Relaxed surfaces of Ta2Hf2O9 (Ima2)

Miller indices refer to the conventional cell with roughly a = 21.2 Å, b = 4.9 Å, c = 5.2 Å. A slab's termination, or an adsorbate's site, needn't be the most stable one. Unless it was free, the lattice is the bulk crystal's, which may come from another functional.

A (100) slab (4 Hf, 18 O and 4 Ta atoms), relaxed in r2SCAN:
26
Lattice="4.8209 0 0 0 5.3507 0 0 0 25.4629" pbc="T T F"
O 0.587 3.663 6.381
Ta 0.104 3.668 8.033
O 3.564 2.383 8.618
O 3.572 4.978 8.609
O 1.125 2.375 9.223
O 1.137 4.924 9.234
Hf 4.574 0.985 9.825
Hf 2.539 3.659 9.967
O 3.486 2.191 11.175
O 3.713 4.906 11.189
O 1.077 0.742 11.816
O 1.326 3.418 11.861
Ta 2.41 1.75 12.731
Ta 0 4.489 12.731
O 3.744 0.742 13.646
O 3.495 3.418 13.602
O 1.334 2.191 14.288
O 1.108 4.906 14.274
Hf 2.282 3.659 15.496
Hf 0.247 0.985 15.638
O 3.695 2.375 16.24
O 3.684 4.924 16.229
O 1.257 2.383 16.845
O 1.249 4.978 16.854
Ta 4.717 3.668 17.43
O 4.234 3.663 19.082

A (100) slab (4 Hf, 18 O and 4 Ta atoms), relaxed in r2SCAN with the first 10 atoms held:
26
Lattice="4.8209 0 0 0 5.3507 0 0 0 24.9243" pbc="T T F"
Hf 0.076 1.038 11.174
Hf 2.335 3.713 11.174
O 3.129 1.859 11.699
O 4.103 4.535 11.699
O 0.914 2.671 12.451
O 1.496 5.346 12.451
O 4.122 0.714 13.652
Ta 2.378 1.541 13.652
O 3.109 3.389 13.652
Ta 0.033 4.217 13.652
O 1.279 0.675 7.313
O 1.132 3.351 7.313
Ta 2.221 2.05 8.268
Ta 0.189 4.726 8.268
O 3.725 0.818 8.742
O 3.507 3.493 8.742
O 1.272 2.223 9.839
O 1.138 4.898 9.839
O 0.93 2.666 14.732
O 1.48 5.342 14.732
O 3.11 1.801 15.609
O 4.122 4.476 15.609
Hf 0.264 1.066 16.183
Hf 2.146 3.741 16.183
O 1.018 2.502 17.281
O 1.392 5.178 17.281

A (411) slab (16 Hf, 72 O and 16 Ta atoms), relaxed in r2SCAN with the first 40 atoms held:
104
Lattice="7.2022 0 0 2.8528 12.68 0 0 0 26.6823" pbc="T T F"
O 6.115 11.346 11.336
Hf 1.196 3.977 11.421
Hf 4.696 3.914 11.514
O 5.186 6.044 11.647
Hf 8.024 10.545 11.576
Hf 4.322 10.481 11.669
Ta 3.529 0.713 11.803
Ta 7.086 0.685 11.843
Ta 3.238 6.985 11.902
Ta 6.839 6.985 11.902
O 2.881 5.076 12.108
O 5.347 1.89 12.208
O 4.443 8.463 12.325
O 1.746 0.293 12.415
O 0.623 2.491 12.661
O 8.787 7.563 12.687
O 2.596 11.333 12.686
O 7.361 5.15 12.952
O 7.265 12.387 13.272
O 7.451 9.926 13.411
O 3.262 1.888 13.542
O 4.817 4.032 13.632
O 6.482 7.484 13.756
O 4.973 10.566 13.807
O 6.945 0.635 14.042
O 3.76 6.67 13.992
O 2.888 9.323 14.291
Hf 5.171 1.954 14.376
Hf 1.469 1.891 14.469
Hf 4.797 8.521 14.532
O 1.959 4.021 14.602
Hf 8.297 8.458 14.625
Ta 6.712 11.342 14.799
Ta 3.155 11.369 14.758
Ta 3.612 4.962 14.857
Ta 7.214 4.962 14.857
O 6.856 3.053 15.063
O 4.973 12.547 15.163
O 8.418 6.44 15.281
O 8.574 10.95 15.371
O 3.849 1.896 7.509
O 2.35 5.761 7.547
O 3.788 8.085 7.587
O 5.709 12.036 7.702
O 6.579 4.353 7.86
O 2.966 10.811 7.981
O 6.421 0.786 8.061
O 1.343 1.968 8.054
Hf 4.088 6.204 8.375
Hf 7.873 5.802 8.542
O 6.082 7.067 8.536
O 8.337 8.169 8.514
Hf 4.524 0.109 8.585
Hf 4.009 12.59 8.551
Ta 2.879 9.177 8.782
Ta 3.049 2.689 8.948
Ta 6.781 2.705 8.864
O 7.482 10.594 9.043
Ta 6.572 8.969 9.074
O 1.425 3.98 9.345
O 3.974 4.455 9.411
O 5.011 2.182 9.583
O 4.795 9.517 9.626
O 2.944 0.761 9.786
O 3.324 7.112 9.984
O 0.424 1.726 10.349
O 3.532 11.948 10.425
O 6.482 3.947 10.571
O 7.964 6.124 10.6
O 2.426 9.535 10.727
O 8.203 12.537 10.826
O 6.949 8.689 10.917
O 2.986 2.721 11.124
O 4.601 0.463 15.63
O 5.584 5.535 15.606
O 6.551 9.347 15.59
O 4.329 3.188 16.033
O 4.18 8.012 16.294
O 3.968 10.44 16.26
O 1.78 2.022 16.472
O 10.017 12.628 16.535
O 3.287 5.601 16.633
O 8.909 8.548 16.641
O 6.788 7.224 17.058
O 6.437 11.324 17.086
O 7.982 4.677 17.152
Hf 8.201 12.353 17.385
Hf 1.534 6.558 17.452
Hf 4.61 12.38 17.479
Hf 4.929 6.599 17.587
Ta 7.144 9.09 17.791
Ta 3.393 9.344 17.792
Ta 4.575 3.113 17.933
Ta 1.149 2.82 18.003
O 6.454 2.711 18.222
O 8.651 10.434 18.155
O 4.423 1.173 18.287
O 5.31 8.871 18.363
O 5.086 4.859 18.518
O 3.205 7.454 18.511
O 2.815 3.449 18.72
O 3.917 10.951 18.685
O 1.357 1.1 18.823
O 7.921 7.976 19.008

A (211) slab (16 Hf, 72 O and 16 Ta atoms), relaxed in r2SCAN with the first 34 atoms held:
104
Lattice="7.2022 0 0 -0.3741 11.0589 0 0 0 28.3841" pbc="T T F"
O -0.125 7.147 11.943
O 3.386 0.47 12.108
Hf 4.423 2.398 12.134
Hf 0.721 2.362 12.24
O 0.998 4.963 12.293
O 4.069 8.891 12.466
O 6.197 3.455 12.992
O 2.514 6.801 12.952
O 3.664 4.627 13.275
O 0.842 0.593 13.411
O 1.21 9.139 13.404
Ta 2.864 10.114 13.398
Ta 6.465 10.114 13.398
Hf 4.423 7.087 13.739
O 6.197 5.726 13.769
Hf 0.721 7.051 13.845
O 4.811 10.881 14
O 3.85 2.292 14.067
O 6.108 8.329 14.107
O 1.372 3.015 14.277
O 3.386 8.627 14.901
Ta 3.111 4.027 15.025
Ta 6.756 4.043 14.979
O 2.881 0.031 15.052
O 6.489 1.946 15.076
O 1.372 5.286 15.055
O 3.85 5.987 15.331
Hf 1.196 1.238 15.522
O -0.215 10.368 15.497
Hf 4.696 1.202 15.629
O 4.973 3.803 15.682
O 0.842 7.731 15.855
O 6.489 5.641 16.341
O 2.97 2.295 16.38
O 0.792 5.268 7.611
O 2.4 2.94 7.923
O 4.125 5.732 8.047
O 2.628 0.11 8.136
O 5.894 4.122 8.097
Ta 6.209 6.131 8.311
O 0.55 7.493 8.332
O 3.098 8.078 8.441
Ta 2.294 6.437 8.503
O 6.678 1.648 8.561
Hf 0.582 3.369 8.709
Hf 3.992 3.558 8.844
O -0.2 10.006 9.126
O 5.546 7.694 9.387
O 2.385 4.69 9.679
Ta 2.877 0.259 9.827
Ta 6.495 0.359 9.89
O 4.116 1.843 9.928
O 6.866 5.687 9.941
O 4.396 10.364 9.89
Hf 0.321 8.396 10.26
O 2.263 6.914 10.435
Hf 3.913 8.424 10.361
O 1.175 1.064 10.537
O 2.055 9.477 10.554
O -0.054 3.457 10.654
O 4.646 4.194 10.894
Ta 2.798 5.215 11.618
O 6.506 9.748 11.557
O 6.091 1.232 11.677
O 2.527 3.115 11.7
Ta 6.318 5.173 11.717
O 4.607 6.44 11.686
O 5.168 7.993 16.738
Ta 6.806 8.926 16.744
Ta 3.16 8.99 16.736
O 4.312 10.576 16.847
O 0.343 3.626 16.894
O 2.943 4.576 17.242
Hf 4.664 5.934 17.207
Hf 1.196 6.003 17.153
O 2.862 7.19 17.34
O 1.533 9.774 17.405
O 0.689 1.24 17.478
O 5.243 1.811 17.732
Ta 3.479 2.842 18.338
O 5.241 4.159 18.34
O 0.185 7.55 18.313
O 6.38 9.982 18.311
Ta 6.938 2.752 18.515
O 3.833 9.091 18.681
O 3.14 0.85 18.862
Hf 0.887 10.978 19.02
Hf 4.714 11.032 18.965
O 1.685 3.082 19.141
O 1.502 5.817 19.249
O 4.619 6.433 19.279
O 6.826 1.1 19.678
O 4.127 2.947 20.092
Ta 0.702 7.569 20.248
O 6.832 3.773 20.313
Ta 4.289 8.28 20.322
O 0.957 9.458 20.284
Hf 5.014 4.763 20.377
Hf 1.566 4.626 20.769
O 4.565 10.099 20.769
O 6.082 7.774 20.873
O 2.656 7.705 20.957
O 3.405 4.912 21.487
O 0.588 6.084 21.58

A (310) slab (12 Hf, 54 O and 12 Ta atoms), relaxed in r2SCAN with the first 32 atoms held:
78
Lattice="5.3507 0 0 -2.6754 12.7186 0 0 0 26.8348" pbc="T T F"
Hf -1.637 9.459 11.241
O 0.714 12.514 11.179
O 2.254 7.773 11.403
O -0.422 7.73 11.466
Ta -0.992 5.866 11.596
O -0.422 4.002 11.727
O 2.254 3.959 11.79
Hf 3.713 2.274 11.952
O -1.962 11.937 12.013
O 1.859 1.39 12.306
Ta 1.541 11.522 12.615
O -0.005 10.033 12.657
O 0.67 6.018 12.995
O 4.535 0.836 13.107
Hf 1.038 8.174 13.1
O 2.671 9.702 13.136
O 3.345 5.858 13.227
Ta 1.683 4.496 13.579
O 3.345 3.133 13.932
O -0.005 12.008 14.022
Hf 1.038 0.817 14.059
O -0.816 8.155 14.051
O 0.67 2.973 14.163
Ta -1.134 10.189 14.544
O 2.671 11.677 14.501
O 1.859 7.601 14.853
O 0.714 9.773 15.145
Hf 3.713 6.718 15.207
O -0.422 4.989 15.432
O 2.254 5.033 15.369
Ta 4.359 3.125 15.562
O 4.929 1.261 15.693
O -1.293 9.142 6.418
O 4.341 1.608 7.046
O -0.441 6.344 7.305
Ta -1.12 8.056 7.748
O 2.481 6.883 7.885
Hf 3.638 4.964 8.138
O 1.952 4.042 8.318
O 2.685 0.015 8.728
Ta 4.155 1.375 8.745
O 0.547 8.745 8.806
O -0.692 3.471 8.926
O 2.564 12.41 9.123
O 3.215 8.718 9.334
Hf 1.01 10.984 9.277
Ta 1.695 7.322 9.591
O 2.639 2.06 10.049
O 3.348 5.848 9.963
O -0.824 10.874 10.033
Hf 1.091 3.619 10.055
O 0.661 5.769 10.098
O 0.104 1.726 10.441
Ta 1.514 0.221 10.537
O 1.823 10.324 10.904
O 2.201 1.252 15.707
Hf 1.011 12.338 15.943
O 3.345 9.234 15.979
O -0.85 11.376 16.208
O 0.055 7.239 16.673
Ta 1.476 8.765 16.671
O 0.582 3.237 17.087
O 3.256 3.29 17.115
Hf 1.006 5.304 17.09
O 2.623 6.931 17.076
O 1.785 10.835 17.12
Ta 1.82 1.491 17.74
O 3.378 0.488 17.751
Hf -1.719 10.758 17.844
O -0.125 9.259 18.015
O -0.7 5.53 18.304
O 0.829 0.008 18.355
Ta -1.225 7.61 18.428
O 2.641 8.953 18.43
Hf 3.434 4.022 18.934
O 1.946 5.118 18.869
O 2.313 2.388 19.34
O -1.047 7.445 20.139
